Relaxed structures from a DFT study of NO adsorbed on TiN(111), with a full layer of O in the places of the next N

They can include metastable forms and reference structures, such as a clean host or a free molecule. Learned potentials proposed many of the starting structures, and made any amorphous part.

A slab (N37O25Ti48, net moment 1.8 μB), relaxed in r2SCAN+rVV10 with the first 48 atoms held:
110
Lattice="10.3475 0 0 -5.1737 8.9612 0 0 0 26" pbc="T T F"
O 1.725 0 5
O 6.898 0 5
O -0.862 1.494 5
O 4.311 1.494 5
O 1.725 2.987 5
O 6.898 2.987 5
O -0.862 4.481 5
O 4.311 4.481 5
O -3.449 5.974 5
O 1.725 5.974 5
O -0.862 7.468 5
O 4.311 7.468 5
Ti 3.449 0 5.95
Ti 8.623 0 5.95
Ti 0.862 1.494 5.95
Ti 6.036 1.494 5.95
Ti -1.725 2.987 5.95
Ti 3.449 2.987 5.95
Ti 0.862 4.481 5.95
Ti 6.036 4.481 5.95
Ti -1.725 5.974 5.95
Ti 3.449 5.974 5.95
Ti -4.311 7.468 5.95
Ti 0.862 7.468 5.95
N 0 0 7.17
N 5.174 0 7.17
N 2.587 1.494 7.17
N 7.761 1.494 7.17
N 0 2.987 7.17
N 5.174 2.987 7.17
N -2.587 4.481 7.17
N 2.587 4.481 7.17
N 0 5.974 7.17
N 5.174 5.974 7.17
N -2.587 7.468 7.17
N 2.587 7.468 7.17
Ti 1.725 0 8.389
Ti 6.898 0 8.389
Ti -0.862 1.494 8.389
Ti 4.311 1.494 8.389
Ti 1.725 2.987 8.389
Ti 6.898 2.987 8.389
Ti -0.862 4.481 8.389
Ti 4.311 4.481 8.389
Ti -3.449 5.974 8.389
Ti 1.725 5.974 8.389
Ti -0.862 7.468 8.389
Ti 4.311 7.468 8.389
N 8.631 0.001 9.612
N 0.861 1.487 9.614
N 6.038 1.496 9.616
N -1.717 2.977 9.598
N 3.457 3.002 9.597
N 0.864 4.483 9.616
N 6.035 4.489 9.613
N -1.727 5.981 9.612
N 3.457 5.978 9.613
N -4.311 7.469 9.604
N 0.849 7.469 9.598
N -1.73 8.957 9.614
Ti 2.609 1.532 10.771
Ti 7.785 1.492 10.828
Ti -0.004 2.968 10.822
Ti 5.169 3.014 10.824
Ti -2.565 4.45 10.772
Ti 2.613 4.49 10.824
Ti -0.013 5.994 10.828
Ti 2.549 7.471 10.772
Ti -0.014 8.948 10.822
Ti 5.201 6.022 10.878
Ti -2.635 7.473 10.873
Ti -5.145 8.922 10.873
N 1.754 0.051 12.013
N -3.418 5.928 12.012
N 4.256 7.472 12.012
N -0.862 1.499 12.057
N 4.311 1.505 12.053
N 1.735 2.993 12.053
N 6.907 2.985 12.057
N -0.861 4.474 12.058
N 4.312 4.482 12.058
N 1.719 5.981 12.057
N -0.858 7.47 12.057
N 1.718 8.959 12.058
Ti 0.877 1.448 13.22
Ti 6.051 4.54 13.221
Ti -1.773 6.003 13.224
Ti 3.494 6.017 13.221
Ti 3.498 8.934 13.224
Ti -1.772 8.951 13.22
Ti 6.049 1.504 13.362
Ti -1.724 3.019 13.354
Ti 3.444 2.979 13.359
Ti 0.864 4.497 13.362
Ti 0.89 7.484 13.354
O 5.189 0.01 14.212
O 2.588 1.496 14.232
O 7.752 1.506 14.213
O 0.001 3.005 14.212
O 5.169 2.971 14.215
O -2.588 4.486 14.234
O 2.575 4.469 14.215
O 0.015 5.973 14.213
O 2.592 7.469 14.234
O -0.015 0.034 14.354
O 5.159 5.949 14.351
O -2.55 7.472 14.353
Ti -4.309 7.473 14.948
N -4.307 7.468 16.837
O -4.305 7.461 18.011

A slab (N37O25Ti48, net moment 0.9 μB), relaxed in r2SCAN+rVV10 with the first 48 atoms held:
110
Lattice="10.3475 0 0 -5.1737 8.9612 0 0 0 26" pbc="T T F"
O 1.725 0 5
O 6.898 0 5
O -0.862 1.494 5
O 4.311 1.494 5
O 1.725 2.987 5
O 6.898 2.987 5
O -0.862 4.481 5
O 4.311 4.481 5
O -3.449 5.974 5
O 1.725 5.974 5
O -0.862 7.468 5
O 4.311 7.468 5
Ti 3.449 0 5.95
Ti 8.623 0 5.95
Ti 0.862 1.494 5.95
Ti 6.036 1.494 5.95
Ti -1.725 2.987 5.95
Ti 3.449 2.987 5.95
Ti 0.862 4.481 5.95
Ti 6.036 4.481 5.95
Ti -1.725 5.974 5.95
Ti 3.449 5.974 5.95
Ti -4.311 7.468 5.95
Ti 0.862 7.468 5.95
N 0 0 7.17
N 5.174 0 7.17
N 2.587 1.494 7.17
N 7.761 1.494 7.17
N 0 2.987 7.17
N 5.174 2.987 7.17
N -2.587 4.481 7.17
N 2.587 4.481 7.17
N 0 5.974 7.17
N 5.174 5.974 7.17
N -2.587 7.468 7.17
N 2.587 7.468 7.17
Ti 1.725 0 8.389
Ti 6.898 0 8.389
Ti -0.862 1.494 8.389
Ti 4.311 1.494 8.389
Ti 1.725 2.987 8.389
Ti 6.898 2.987 8.389
Ti -0.862 4.481 8.389
Ti 4.311 4.481 8.389
Ti -3.449 5.974 8.389
Ti 1.725 5.974 8.389
Ti -0.862 7.468 8.389
Ti 4.311 7.468 8.389
N 3.451 0.001 9.606
N 8.608 0.003 9.6
N 0.872 1.496 9.612
N 6.027 1.489 9.613
N -1.725 2.99 9.613
N 3.446 2.98 9.613
N 0.871 4.469 9.602
N 6.045 4.498 9.599
N -1.726 5.984 9.612
N 3.451 5.979 9.613
N -4.302 7.474 9.612
N 0.858 7.476 9.611
Ti 10.312 0.009 10.763
Ti 7.74 1.49 10.816
Ti 0.013 2.983 10.818
Ti 5.193 3.027 10.762
Ti -2.586 4.507 10.823
Ti 2.593 4.471 10.814
Ti 0.022 5.947 10.766
Ti 5.196 5.994 10.817
Ti 2.572 7.482 10.825
Ti 5.131 0.005 10.875
Ti 2.615 1.458 10.871
Ti -2.561 7.511 10.879
N 1.659 0.005 12.007
N 4.346 1.554 12.008
N 6.899 2.997 12.048
N 4.319 4.486 12.049
N -0.829 7.419 12.011
N 6.902 0.004 12.055
N 9.48 1.494 12.052
N 1.728 2.986 12.059
N -0.854 4.48 12.055
N -3.448 5.978 12.056
N 1.726 5.969 12.055
N 4.307 7.473 12.052
Ti 5.979 1.475 13.232
Ti -1.714 6.05 13.235
Ti -4.252 7.516 13.235
Ti 0.803 7.51 13.238
Ti 8.645 0.017 13.318
Ti 0.955 1.45 13.273
Ti 3.459 2.898 13.267
Ti 0.86 4.517 13.326
Ti 6.033 4.475 13.322
Ti -1.707 2.995 13.389
Ti 3.451 5.985 13.39
O 0.007 0.008 14.223
O 7.779 1.51 14.203
O -0.009 2.993 14.204
O 5.17 2.991 14.222
O 2.593 4.498 14.202
O 7.76 4.462 14.204
O -0.002 5.982 14.228
O 5.157 5.966 14.206
O 2.604 7.462 14.204
O 5.235 0.013 14.343
O 2.576 1.523 14.292
O -2.62 7.425 14.342
Ti -1.668 8.875 15.129
O 3.068 0.67 16.843
N -1.468 8.519 16.969

A slab (N37O25Ti48), relaxed in r2SCAN+rVV10 with the first 48 atoms held:
110
Lattice="10.3475 0 0 -5.1737 8.9612 0 0 0 26" pbc="T T F"
O 1.725 0 5
O 6.898 0 5
O -0.862 1.494 5
O 4.311 1.494 5
O 1.725 2.987 5
O 6.898 2.987 5
O -0.862 4.481 5
O 4.311 4.481 5
O -3.449 5.974 5
O 1.725 5.974 5
O -0.862 7.468 5
O 4.311 7.468 5
Ti 3.449 0 5.95
Ti 8.623 0 5.95
Ti 0.862 1.494 5.95
Ti 6.036 1.494 5.95
Ti -1.725 2.987 5.95
Ti 3.449 2.987 5.95
Ti 0.862 4.481 5.95
Ti 6.036 4.481 5.95
Ti -1.725 5.974 5.95
Ti 3.449 5.974 5.95
Ti -4.311 7.468 5.95
Ti 0.862 7.468 5.95
N 0 0 7.17
N 5.174 0 7.17
N 2.587 1.494 7.17
N 7.761 1.494 7.17
N 0 2.987 7.17
N 5.174 2.987 7.17
N -2.587 4.481 7.17
N 2.587 4.481 7.17
N 0 5.974 7.17
N 5.174 5.974 7.17
N -2.587 7.468 7.17
N 2.587 7.468 7.17
Ti 1.725 0 8.389
Ti 6.898 0 8.389
Ti -0.862 1.494 8.389
Ti 4.311 1.494 8.389
Ti 1.725 2.987 8.389
Ti 6.898 2.987 8.389
Ti -0.862 4.481 8.389
Ti 4.311 4.481 8.389
Ti -3.449 5.974 8.389
Ti 1.725 5.974 8.389
Ti -0.862 7.468 8.389
Ti 4.311 7.468 8.389
N 3.442 0.001 9.604
N 8.629 0.001 9.612
N 0.861 1.486 9.614
N 6.015 1.498 9.601
N -1.709 2.976 9.6
N 3.452 2.997 9.606
N 0.864 4.479 9.616
N 6.041 4.484 9.616
N -1.721 5.969 9.606
N 3.466 5.992 9.602
N -4.314 7.475 9.615
N 0.84 7.468 9.605
Ti 5.142 0.009 10.828
Ti 7.729 1.495 10.758
Ti 2.557 1.551 10.83
Ti 5.161 3 10.838
Ti -2.543 4.437 10.797
Ti 2.63 4.533 10.791
Ti -0.014 5.963 10.842
Ti -2.617 7.423 10.829
Ti 2.556 7.472 10.757
Ti 0.079 0.006 10.912
Ti 0.022 2.941 10.879
Ti 5.192 6.027 10.892
N 1.823 0.005 11.915
N 6.886 0.001 12.033
N 9.414 1.498 11.989
N 1.757 3.061 12.012
N 6.931 5.904 12.015
N 4.24 7.473 11.994
N 4.299 1.496 12.059
N 6.894 2.974 12.059
N -0.86 4.466 12.067
N 4.316 4.504 12.066
N 1.721 5.99 12.057
N -0.874 7.471 12.062
Ti 8.661 0.011 13.136
Ti 3.407 3.012 13.236
Ti -1.849 8.957 13.174
Ti -1.699 2.973 13.268
Ti 0.861 4.398 13.28
Ti 6.035 4.589 13.299
Ti -1.787 5.993 13.266
Ti 3.472 6.002 13.283
Ti 6.036 1.534 13.411
Ti 0.856 7.454 13.414
O -0.008 0.03 14.17
O 5.189 0.004 14.195
O 7.754 1.472 14.21
O 5.182 2.986 14.209
O 2.575 4.487 14.223
O 7.751 4.485 14.225
O 0.011 5.979 14.205
O 2.583 7.494 14.212
O 2.583 1.524 14.334
O -2.592 7.46 14.293
O -0.01 2.949 14.386
O 5.147 5.978 14.398
Ti 0.937 1.431 15.109
Ti -4.311 7.61 15.089
N -3.977 8.808 16.387
O 1.237 1.067 16.941

A slab (N37O25Ti48, net moment 0.9 μB), relaxed in r2SCAN+rVV10 with the first 48 atoms held:
110
Lattice="10.3475 0 0 -5.1737 8.9612 0 0 0 26" pbc="T T F"
O 1.725 0 5
O 6.898 0 5
O -0.862 1.494 5
O 4.311 1.494 5
O 1.725 2.987 5
O 6.898 2.987 5
O -0.862 4.481 5
O 4.311 4.481 5
O -3.449 5.974 5
O 1.725 5.974 5
O -0.862 7.468 5
O 4.311 7.468 5
Ti 3.449 0 5.95
Ti 8.623 0 5.95
Ti 0.862 1.494 5.95
Ti 6.036 1.494 5.95
Ti -1.725 2.987 5.95
Ti 3.449 2.987 5.95
Ti 0.862 4.481 5.95
Ti 6.036 4.481 5.95
Ti -1.725 5.974 5.95
Ti 3.449 5.974 5.95
Ti -4.311 7.468 5.95
Ti 0.862 7.468 5.95
N 0 0 7.17
N 5.174 0 7.17
N 2.587 1.494 7.17
N 7.761 1.494 7.17
N 0 2.987 7.17
N 5.174 2.987 7.17
N -2.587 4.481 7.17
N 2.587 4.481 7.17
N 0 5.974 7.17
N 5.174 5.974 7.17
N -2.587 7.468 7.17
N 2.587 7.468 7.17
Ti 1.725 0 8.389
Ti 6.898 0 8.389
Ti -0.862 1.494 8.389
Ti 4.311 1.494 8.389
Ti 1.725 2.987 8.389
Ti 6.898 2.987 8.389
Ti -0.862 4.481 8.389
Ti 4.311 4.481 8.389
Ti -3.449 5.974 8.389
Ti 1.725 5.974 8.389
Ti -0.862 7.468 8.389
Ti 4.311 7.468 8.389
N 3.45 0.001 9.61
N 8.624 0.002 9.61
N 0.863 1.495 9.61
N 6.036 1.495 9.61
N -1.724 2.989 9.609
N 3.45 2.988 9.61
N 0.863 4.482 9.609
N 6.036 4.482 9.609
N -1.724 5.976 9.609
N 3.45 5.976 9.61
N -4.311 7.469 9.609
N 0.864 7.469 9.609
Ti 0.002 0.002 10.822
Ti 5.174 0.002 10.82
Ti 2.588 1.495 10.82
Ti 7.761 1.497 10.819
Ti 0 2.991 10.82
Ti 5.175 2.989 10.82
Ti -2.586 4.483 10.82
Ti 2.588 4.483 10.819
Ti 0.001 5.977 10.819
Ti 5.176 5.976 10.822
Ti -2.586 7.47 10.822
Ti 2.589 7.47 10.82
N 1.726 0.003 12.06
N 6.899 0.003 12.059
N -0.862 1.496 12.059
N 4.313 1.496 12.059
N 1.726 2.989 12.059
N 6.9 2.989 12.059
N -0.86 4.481 12.057
N 4.312 4.482 12.058
N -3.449 5.976 12.057
N 1.726 5.976 12.059
N -0.859 7.471 12.057
N 4.311 7.471 12.059
Ti 3.455 0.01 13.298
Ti 8.63 0.01 13.303
Ti 0.87 1.503 13.305
Ti 6.043 1.506 13.304
Ti -1.719 3 13.302
Ti 3.457 3 13.303
Ti 0.868 4.493 13.305
Ti 6.044 4.493 13.298
Ti -1.718 5.984 13.286
Ti 3.458 5.986 13.3
Ti -4.307 7.48 13.294
Ti 0.866 7.479 13.304
O -0.001 0.005 14.231
O 5.175 0.001 14.23
O 2.587 1.496 14.23
O 7.761 1.494 14.23
O 0.001 2.989 14.23
O 5.174 2.987 14.23
O -2.587 4.484 14.234
O 2.586 4.481 14.23
O 0.001 5.975 14.23
O 5.173 5.971 14.233
O -2.582 7.466 14.237
O 2.586 7.469 14.23
N -3.723 7.103 16.639
O 6.789 6.008 16.88

A slab (N37O25Ti48, net moment 1.6 μB), relaxed in rev-vdW-DF2 with the first 48 atoms held:
110
Lattice="10.362 0 0 -5.181 8.9737 0 0 0 26.0364" pbc="T T F"
O 1.727 0 5.007
O 6.908 0 5.007
O -0.863 1.496 5.007
O 4.317 1.496 5.007
O 1.727 2.991 5.007
O 6.908 2.991 5.007
O -0.863 4.487 5.007
O 4.317 4.487 5.007
O -3.454 5.982 5.007
O 1.727 5.982 5.007
O -0.863 7.479 5.007
O 4.317 7.479 5.007
Ti 3.454 0 5.958
Ti 8.635 0 5.958
Ti 0.863 1.496 5.958
Ti 6.045 1.496 5.958
Ti -1.727 2.991 5.958
Ti 3.454 2.991 5.958
Ti 0.863 4.487 5.958
Ti 6.045 4.487 5.958
Ti -1.727 5.982 5.958
Ti 3.454 5.982 5.958
Ti -4.317 7.479 5.958
Ti 0.863 7.479 5.958
N 0 0 7.18
N 5.181 0 7.18
N 2.591 1.496 7.18
N 7.772 1.496 7.18
N 0 2.991 7.18
N 5.181 2.991 7.18
N -2.591 4.487 7.18
N 2.591 4.487 7.18
N 0 5.982 7.18
N 5.181 5.982 7.18
N -2.591 7.479 7.18
N 2.591 7.479 7.18
Ti 1.727 0 8.401
Ti 6.908 0 8.401
Ti -0.863 1.496 8.401
Ti 4.317 1.496 8.401
Ti 1.727 2.991 8.401
Ti 6.908 2.991 8.401
Ti -0.863 4.487 8.401
Ti 4.317 4.487 8.401
Ti -3.454 5.982 8.401
Ti 1.727 5.982 8.401
Ti -0.863 7.479 8.401
Ti 4.317 7.479 8.401
N 8.643 0.001 9.625
N 0.862 1.489 9.626
N 6.046 1.498 9.628
N -1.719 2.981 9.611
N 3.462 3.006 9.61
N 0.865 4.489 9.628
N 6.043 4.496 9.626
N -1.73 5.99 9.625
N 3.462 5.986 9.626
N -4.316 7.48 9.617
N 0.851 7.48 9.611
N -1.732 8.969 9.626
Ti 2.612 1.533 10.787
Ti 7.792 1.494 10.841
Ti -0.002 2.975 10.836
Ti 5.178 3.016 10.838
Ti -2.569 4.458 10.789
Ti 2.613 4.497 10.838
Ti -0.012 6 10.841
Ti 2.555 7.482 10.789
Ti -0.013 8.964 10.836
Ti 5.206 6.027 10.887
Ti -2.635 7.483 10.883
Ti -5.155 8.938 10.883
N 1.755 0.048 12.03
N -3.425 5.939 12.029
N 4.266 7.482 12.029
N 6.903 -0.001 12.071
N -0.863 1.501 12.071
N 4.317 1.506 12.067
N 1.736 2.996 12.067
N 6.915 2.99 12.07
N -0.862 4.482 12.071
N 4.318 4.488 12.072
N 1.722 5.989 12.071
N -0.859 7.481 12.071
Ti 0.876 1.448 13.242
Ti 6.057 4.548 13.243
Ti -1.776 6.013 13.245
Ti 3.5 6.024 13.243
Ti 3.505 8.946 13.245
Ti -1.775 8.961 13.242
Ti 6.057 1.505 13.382
Ti -1.728 3.023 13.362
Ti 3.449 2.982 13.367
Ti 0.865 4.502 13.382
Ti 0.891 7.493 13.362
O 5.196 0.009 14.237
O 7.762 1.508 14.239
O 0 3.009 14.237
O 5.176 2.975 14.24
O 2.579 4.475 14.24
O 0.015 5.981 14.239
O 2.59 1.495 14.255
O -2.593 4.494 14.257
O 2.598 7.48 14.257
O -0.021 0.043 14.375
O 5.161 5.948 14.373
O -2.543 7.482 14.375
Ti -4.315 7.483 14.986
N -4.315 7.481 16.869
O -4.315 7.478 18.052

A slab (N37O25Ti48, net moment 1.4 μB), relaxed in vdW-DF2 with the first 48 atoms held:
110
Lattice="10.6041 0 0 -5.3021 9.1834 0 0 0 26.6448" pbc="T T F"
O 1.768 0 5.124
O 7.069 0 5.124
O -0.883 1.531 5.124
O 4.418 1.531 5.124
O 1.768 3.061 5.124
O 7.069 3.061 5.124
O -0.883 4.592 5.124
O 4.418 4.592 5.124
O -3.535 6.122 5.124
O 1.768 6.122 5.124
O -0.883 7.653 5.124
O 4.418 7.653 5.124
Ti 3.534 0 6.098
Ti 8.837 0 6.098
Ti 0.883 1.531 6.098
Ti 6.186 1.531 6.098
Ti -1.768 3.061 6.098
Ti 3.534 3.061 6.098
Ti 0.883 4.592 6.098
Ti 6.186 4.592 6.098
Ti -1.768 6.122 6.098
Ti 3.534 6.122 6.098
Ti -4.418 7.653 6.098
Ti 0.883 7.653 6.098
N 0 0 7.348
N 5.302 0 7.348
N 2.651 1.531 7.348
N 7.953 1.531 7.348
N 0 3.061 7.348
N 5.302 3.061 7.348
N -2.651 4.592 7.348
N 2.651 4.592 7.348
N 0 6.122 7.348
N 5.302 6.122 7.348
N -2.651 7.653 7.348
N 2.651 7.653 7.348
Ti 1.768 0 8.597
Ti 7.069 0 8.597
Ti -0.883 1.531 8.597
Ti 4.418 1.531 8.597
Ti 1.768 3.061 8.597
Ti 7.069 3.061 8.597
Ti -0.883 4.592 8.597
Ti 4.418 4.592 8.597
Ti -3.535 6.122 8.597
Ti 1.768 6.122 8.597
Ti -0.883 7.653 8.597
Ti 4.418 7.653 8.597
N 8.842 0 9.85
N -1.759 3.05 9.833
N 3.543 3.076 9.833
N -1.771 6.127 9.85
N -4.418 7.654 9.834
N 0.869 7.654 9.834
N 0.883 1.525 9.851
N 6.187 1.532 9.857
N 0.884 4.594 9.857
N 6.186 4.598 9.851
N 3.54 6.126 9.851
N -1.772 9.18 9.851
Ti 2.679 1.581 11.037
Ti -2.624 4.548 11.039
Ti 2.6 7.654 11.039
Ti 7.984 1.53 11.096
Ti -0.008 3.034 11.091
Ti 5.292 3.093 11.092
Ti 2.683 4.599 11.092
Ti -0.016 6.149 11.096
Ti 5.338 6.183 11.149
Ti -2.716 7.658 11.146
Ti -5.266 9.13 11.146
Ti -0.019 9.163 11.09
N 1.803 0.063 12.294
N -0.88 1.53 12.35
N 4.415 1.546 12.344
N 1.783 3.066 12.344
N 7.083 3.06 12.349
N -3.497 6.065 12.294
N 1.759 6.133 12.349
N -0.885 7.656 12.35
N 4.35 7.657 12.294
N -0.886 4.58 12.351
N 4.422 4.598 12.351
N 1.758 9.176 12.351
Ti 0.885 1.463 13.542
Ti 6.187 4.674 13.545
Ti -1.829 6.175 13.548
Ti 3.606 6.165 13.544
Ti -1.827 9.152 13.543
Ti 3.612 9.156 13.549
Ti 6.203 1.542 13.678
Ti 3.519 3.034 13.749
Ti -1.774 3.113 13.744
Ti 0.885 4.613 13.678
Ti 0.932 7.673 13.744
O 5.325 0.006 14.544
O 7.946 1.554 14.544
O 5.289 3.041 14.546
O -0.007 3.084 14.544
O 2.64 4.57 14.546
O 0.023 6.128 14.544
O 2.653 1.534 14.574
O -2.652 4.597 14.576
O 2.656 7.655 14.577
O -0.009 0.025 14.69
O 5.293 6.107 14.688
O -2.626 7.658 14.69
Ti -4.415 7.658 15.374
N -4.414 7.655 17.275
O -4.412 7.65 18.468

A slab (N37O25Ti48, net moment 1.7 μB), relaxed in RPBE with the first 48 atoms held:
110
Lattice="10.4686 0 0 -5.2343 9.066 0 0 0 26.3042" pbc="T T F"
O 1.745 0 5.059
O 6.979 0 5.059
O -0.872 1.512 5.059
O 4.361 1.512 5.059
O 1.745 3.022 5.059
O 6.979 3.022 5.059
O -0.872 4.533 5.059
O 4.361 4.533 5.059
O -3.489 6.044 5.059
O 1.745 6.044 5.059
O -0.872 7.555 5.059
O 4.361 7.555 5.059
Ti 3.489 0 6.02
Ti 8.724 0 6.02
Ti 0.872 1.512 6.02
Ti 6.107 1.512 6.02
Ti -1.745 3.022 6.02
Ti 3.489 3.022 6.02
Ti 0.872 4.533 6.02
Ti 6.107 4.533 6.02
Ti -1.745 6.044 6.02
Ti 3.489 6.044 6.02
Ti -4.361 7.555 6.02
Ti 0.872 7.555 6.02
N 0 0 7.254
N 5.234 0 7.254
N 2.617 1.512 7.254
N 7.852 1.512 7.254
N 0 3.022 7.254
N 5.234 3.022 7.254
N -2.617 4.533 7.254
N 2.617 4.533 7.254
N 0 6.044 7.254
N 5.234 6.044 7.254
N -2.617 7.555 7.254
N 2.617 7.555 7.254
Ti 1.745 0 8.487
Ti 6.979 0 8.487
Ti -0.872 1.512 8.487
Ti 4.361 1.512 8.487
Ti 1.745 3.022 8.487
Ti 6.979 3.022 8.487
Ti -0.872 4.533 8.487
Ti 4.361 4.533 8.487
Ti -3.489 6.044 8.487
Ti 1.745 6.044 8.487
Ti -0.872 7.555 8.487
Ti 4.361 7.555 8.487
N 8.731 0.002 9.724
N 0.871 1.506 9.725
N 6.108 1.514 9.729
N -1.737 3.011 9.71
N 3.498 3.037 9.71
N 0.874 4.536 9.729
N 6.106 4.54 9.725
N 3.496 6.047 9.725
N -1.747 6.051 9.724
N -4.361 7.557 9.714
N 0.859 7.556 9.71
N -1.749 9.062 9.725
Ti 2.64 1.55 10.894
Ti -0.004 3.002 10.949
Ti -2.596 4.502 10.896
Ti 2.579 7.558 10.896
Ti -0.015 9.053 10.949
Ti 7.876 1.51 10.956
Ti 5.228 3.049 10.952
Ti 2.643 4.541 10.952
Ti -0.013 6.065 10.956
Ti 5.262 6.092 11.001
Ti -2.665 7.56 10.998
Ti -5.206 9.028 10.998
N -3.459 6 12.15
N 4.308 7.56 12.15
N 1.774 0.051 12.151
N -0.871 1.515 12.197
N 4.36 1.521 12.192
N 1.754 3.026 12.192
N 6.987 3.022 12.197
N -0.872 4.529 12.198
N 4.364 4.537 12.198
N 1.741 6.051 12.197
N -0.87 7.559 12.197
N 1.741 9.065 12.198
Ti 0.888 1.459 13.366
Ti 6.121 4.603 13.368
Ti -1.801 6.08 13.371
Ti 3.542 6.092 13.368
Ti 3.549 9.035 13.371
Ti -1.798 9.053 13.366
Ti 6.124 1.524 13.534
Ti 3.48 3.006 13.521
Ti -1.746 3.066 13.514
Ti 0.874 4.554 13.534
Ti 0.911 7.576 13.514
O 5.26 0.01 14.384
O 2.619 1.514 14.401
O 7.838 1.533 14.385
O -0.005 3.05 14.383
O 5.224 2.997 14.387
O -2.618 4.539 14.403
O 2.601 4.512 14.387
O 0.026 6.044 14.385
O 2.623 7.557 14.403
O -0.014 0.033 14.528
O 5.221 6.021 14.526
O -2.581 7.56 14.528
Ti -4.359 7.561 15.157
N -4.359 7.56 17.06
O -4.361 7.557 18.249
